Relaxed structures: Sc2TeS

Films of Sc2TeS with (11-20) faces were cut to different thicknesses. Each has the bulk's composition, and bare surfaces. Indices refer to the conventional cell of the ordered crystal (P63/mmc). The in-plane lattice was held at the bulk's, and all atoms relaxed.

Sc2TeS (P63/mmc), relaxed in PBEsol:
{"group": "P6_3/mmc", "cell": {"a": 3.787, "c": 13.008}, "sites": [["S", "2a", 0, 0, 0], ["Sc", "4f", "1/3", "2/3", 0.6011], ["Te", "2c", "1/3", "2/3", 0.25]]}

The (11-20) surface of Sc2TeS (P63/mmc), 3.8 Å film, relaxed in r2SCAN:
16
Lattice="13.0973 0 0 0 6.6717 0 0 0 14.8936" pbc="T T F"
Te 3.274 0 5.81
Te 9.823 0 5.81
S 0 3.336 6.531
S 6.549 3.336 6.531
Sc 1.609 1.668 7.447
Sc 4.939 1.668 7.447
Sc 8.158 1.668 7.447
Sc 11.488 1.668 7.447
Sc 1.609 5.004 7.447
Sc 4.939 5.004 7.447
Sc 8.158 5.004 7.447
Sc 11.488 5.004 7.447
S 0 0 8.362
S 6.549 0 8.362
Te 3.274 3.336 9.084
Te 9.823 3.336 9.084

The (11-20) surface of Sc2TeS (P63/mmc), 3.8 Å film, relaxed in PBEsol:
16
Lattice="13.0078 0 0 0 6.56 0 0 0 14.8936" pbc="T T F"
Te 3.252 0 5.804
Te 9.756 0 5.804
S 0 3.28 6.54
S 6.504 3.28 6.54
Sc 1.607 1.64 7.447
Sc 4.897 1.64 7.447
Sc 8.11 1.64 7.447
Sc 11.401 1.64 7.447
Sc 1.607 4.92 7.447
Sc 4.897 4.92 7.447
Sc 8.11 4.92 7.447
Sc 11.401 4.92 7.447
S 0 0 8.353
S 6.504 0 8.353
Te 3.252 3.28 9.089
Te 9.756 3.28 9.089

The (11-20) surface of Sc2TeS (P63/mmc), 5.7 Å film, relaxed in r2SCAN:
24
Lattice="13.0973 0 0 0 6.6717 0 0 0 16.7871" pbc="T T F"
Te 9.823 0.86 6.098
Te 3.274 5.812 6.098
S 0 3.336 6.551
S 6.549 3.336 6.551
Sc 1.321 1.194 6.741
Sc 5.228 1.194 6.741
Sc 7.869 5.478 6.741
Sc 11.777 5.478 6.741
S 0 0 8.394
S 6.549 0 8.394
Sc 7.975 2 8.394
Sc 11.67 2 8.394
Te 3.274 2.411 8.394
Te 9.823 4.26 8.394
Sc 1.427 4.672 8.394
Sc 5.122 4.672 8.394
Sc 1.321 1.194 10.047
Sc 5.228 1.194 10.047
Sc 7.869 5.478 10.047
Sc 11.777 5.478 10.047
S 0 3.336 10.237
S 6.549 3.336 10.237
Te 9.823 0.86 10.689
Te 3.274 5.812 10.689

The (11-20) surface of Sc2TeS (P63/mmc), 5.7 Å film, relaxed in PBEsol:
24
Lattice="13.0078 0 0 0 6.56 0 0 0 16.7871" pbc="T T F"
Te 9.756 0.888 6.156
Te 3.252 5.672 6.156
S 0 3.28 6.554
S 6.504 3.28 6.554
Sc 1.317 1.169 6.747
Sc 5.187 1.169 6.747
Sc 7.82 5.391 6.747
Sc 11.691 5.391 6.747
S 0 0 8.394
S 6.504 0 8.394
Sc 7.917 1.993 8.394
Sc 11.595 1.993 8.394
Te 3.252 2.346 8.394
Te 9.756 4.214 8.394
Sc 1.413 4.567 8.394
Sc 5.091 4.567 8.394
Sc 1.317 1.169 10.04
Sc 5.187 1.169 10.04
Sc 7.82 5.391 10.04
Sc 11.691 5.391 10.04
S 0 3.28 10.233
S 6.504 3.28 10.233
Te 9.756 0.888 10.631
Te 3.252 5.672 10.631

The (11-20) surface of Sc2TeS (P63/mmc), 7.6 Å film, relaxed in r2SCAN:
32
Lattice="13.0973 0 0 0 6.6717 0 0 0 18.6807" pbc="T T F"
Te 9.823 0.872 6.084
Te 3.274 5.799 6.084
S 0 3.336 6.452
S 6.549 3.336 6.452
Sc 1.309 1.156 6.756
Sc 5.24 1.156 6.756
Sc 7.858 5.516 6.756
Sc 11.788 5.516 6.756
Sc 7.901 2.152 8.345
Sc 11.745 2.152 8.345
Sc 1.352 4.52 8.345
Sc 5.197 4.52 8.345
Te 3.274 2.321 8.419
Te 9.823 4.35 8.419
S 0 0 8.51
S 6.549 0 8.51
S 0 3.336 10.171
S 6.549 3.336 10.171
Te 9.823 1.014 10.262
Sc 1.352 1.184 10.335
Sc 5.197 1.184 10.335
Sc 7.901 5.488 10.335
Sc 11.745 5.488 10.335
Te 3.274 5.657 10.262
Sc 7.858 2.18 11.925
Sc 11.788 2.18 11.925
Sc 1.309 4.491 11.925
Sc 5.24 4.491 11.925
S 0 0 12.229
S 6.549 0 12.229
Te 3.274 2.463 12.597
Te 9.823 4.208 12.597

The (11-20) surface of Sc2TeS (P63/mmc), 7.6 Å film, relaxed in PBEsol:
32
Lattice="13.0078 0 0 0 6.56 0 0 0 18.6807" pbc="T T F"
Te 9.756 0.884 6.163
Te 3.252 5.676 6.163
S 0 3.28 6.468
S 6.504 3.28 6.468
Sc 1.324 1.158 6.81
Sc 5.18 1.158 6.81
Sc 7.828 5.402 6.81
Sc 11.683 5.402 6.81
Sc 7.847 2.114 8.344
Sc 11.665 2.114 8.344
Sc 1.343 4.446 8.344
Sc 5.161 4.446 8.344
S 0 0 8.518
S 6.504 0 8.518
Te 3.252 2.296 8.462
Te 9.756 4.264 8.462
Te 9.756 0.984 10.219
S 0 3.28 10.162
S 6.504 3.28 10.162
Te 3.252 5.576 10.219
Sc 1.343 1.166 10.336
Sc 5.161 1.166 10.336
Sc 7.847 5.394 10.336
Sc 11.665 5.394 10.336
Sc 7.828 2.122 11.871
Sc 11.683 2.122 11.871
Sc 1.324 4.438 11.871
Sc 5.18 4.438 11.871
S 0 0 12.213
S 6.504 0 12.213
Te 3.252 2.396 12.517
Te 9.756 4.164 12.517

The (11-20) surface of Sc2TeS (P63/mmc), 9.5 Å film, relaxed in r2SCAN:
40
Lattice="13.0973 0 0 0 6.6717 0 0 0 20.5742" pbc="T T F"
Te 9.823 0.882 6.068
Te 3.274 5.79 6.068
S 0 3.336 6.48
S 6.549 3.336 6.48
Sc 1.331 1.184 6.74
Sc 5.217 1.184 6.74
Sc 7.88 5.488 6.74
Sc 11.766 5.488 6.74
Sc 7.956 2.051 8.239
Sc 11.69 2.051 8.239
Sc 1.407 4.621 8.239
Sc 5.142 4.621 8.239
S 0 0 8.439
S 6.549 0 8.439
Te 3.274 2.345 8.387
Te 9.823 4.327 8.387
Te 9.823 1.037 10.287
Sc 1.312 1.101 10.287
Sc 5.236 1.101 10.287
S 0 3.336 10.287
S 6.549 3.336 10.287
Te 3.274 5.635 10.287
Sc 7.861 5.57 10.287
Sc 11.785 5.57 10.287
S 0 0 12.136
S 6.549 0 12.136
Te 3.274 2.345 12.187
Te 9.823 4.327 12.187
Sc 7.956 2.051 12.335
Sc 11.69 2.051 12.335
Sc 1.407 4.621 12.335
Sc 5.142 4.621 12.335
Sc 1.331 1.184 13.834
Sc 5.217 1.184 13.834
Sc 7.88 5.488 13.834
Sc 11.766 5.488 13.834
S 0 3.336 14.094
S 6.549 3.336 14.094
Te 9.823 0.882 14.506
Te 3.274 5.79 14.506

The (11-20) surface of Sc2TeS (P63/mmc), 9.5 Å film, relaxed in PBEsol:
40
Lattice="13.0078 0 0 0 6.56 0 0 0 20.5742" pbc="T T F"
Te 9.756 0.903 6.169
Te 3.252 5.657 6.169
S 0 3.28 6.511
S 6.504 3.28 6.511
Sc 1.334 1.168 6.782
Sc 5.17 1.168 6.782
Sc 7.838 5.392 6.782
Sc 11.673 5.392 6.782
Sc 7.883 2.054 8.303
Sc 11.629 2.054 8.303
Sc 1.379 4.506 8.303
Sc 5.125 4.506 8.303
Te 3.252 2.291 8.436
Te 9.756 4.269 8.436
S 0 0 8.454
S 6.504 0 8.454
Te 9.756 1.028 10.287
Sc 1.301 1.089 10.287
Sc 5.203 1.089 10.287
S 0 3.28 10.287
S 6.504 3.28 10.287
Te 3.252 5.532 10.287
Sc 7.805 5.471 10.287
Sc 11.707 5.471 10.287
S 0 0 12.12
S 6.504 0 12.12
Te 3.252 2.291 12.138
Te 9.756 4.269 12.138
Sc 7.883 2.054 12.272
Sc 11.629 2.054 12.272
Sc 1.379 4.506 12.272
Sc 5.125 4.506 12.272
Sc 1.334 1.168 13.792
Sc 5.17 1.168 13.792
Sc 7.838 5.392 13.792
Sc 11.673 5.392 13.792
S 0 3.28 14.063
S 6.504 3.28 14.063
Te 9.756 0.903 14.405
Te 3.252 5.657 14.405
